Ca2OTe (P4/nmm)

This crystal was built from Sr2OTe (P4/nmm; itself a constructed crystal) by replacing Sr by Ca.

Method
The geometry is from r2SCAN (VASP, 520 eV cutoff) under symmetry constraints. Single-point runs followed with the hybrid HSE06 (VASP).

Computing times, on virtual CPUs of a shared Intel Xeon server
Method | k-points | One run
r2SCAN (VASP) | 6×6×3 | 4 min on 1 CPU
SCAN (VASP) | 6×6×3 | 11 min on 1 CPU
r2SCAN-L (VASP) | 6×6×3 | 3.5 min on 1 CPU
CAM-B3LYP (VASP) | 3×3×2 | 5.3 min on 2 CPUs
HSE06 (VASP) | 3×3×2 | 3.9 min on 2 CPUs
One run is the wall time to compute the 8-atom cell from scratch, at fixed geometry with those k-points, plus any analysis of its bands, orbitals and charges, which differs between methods.

Spin-orbit coupling is left out of the gap, though the crystal holds Te. A mobility here is the drift mobility that phonons alone allow, with no impurities, defects or alloy disorder; a Hall mobility can be 0.6 to 2 times that. It is from the Boltzmann equation at the r2SCAN geometry, with bands fitted to a separate HSE06 run and spin–orbit coupling added. The phonons and couplings are PBEsol's, as the program for them takes no meta-GGA. The phonons are adjusted to match the speeds of sound and zone-centre vibrations of r2SCAN (VASP), and PBEsol's permittivity is lowered by a rule tuned to measured ones. In tests with r2SCAN the mobility was 0.7 to 1.2 times the highest measured one for the purest crystals (Si, Ge, GaAs and InP). Across 33 crystals this ratio was typically 1.3, as it was with PBEsol, and between 0.8 and 5 in four cases out of five. A change of under about 10% can be numerical.

Structure
The crystal is tetragonal (P4/nmm). Its primitive cell in extended XYZ format, in Å:
8
Lattice="4.5163 0 0 0 4.5163 0 0 0 9.0504" pbc="T T T"
O 2.258 0 0.702
O 0 2.258 8.349
Ca 0 0 0
Ca 2.258 2.258 0
Ca 2.258 0 2.945
Ca 0 2.258 6.105
Te 2.258 0 6.207
Te 0 2.258 2.844

Properties
Method | Band gap (eV) | Formation energy (eV/atom) | Volume per atom (Å³) | Electron mobility at 300 K (mean over directions), in cm²/(V s)
r2SCAN | 2.29 | −2.555 | 23.07 | 79.7
HSE06 | 2.79 | n/a | n/a | n/a

In r2SCAN the gap is direct; the valence edge is mainly Te p and O p; the conduction edge is mainly Ca d. CAM-B3LYP typically makes a semiconductor's gap 2.5 eV too wide. The hybrid CAM-B3LYP in the program VASP disagrees on the band gap, giving 5.62 eV.

Stability
At 0 K, r2SCAN finds no imaginary vibration at the zone centre, though the machine-learned potential MACE-MPA-0 finds it unstable against strain.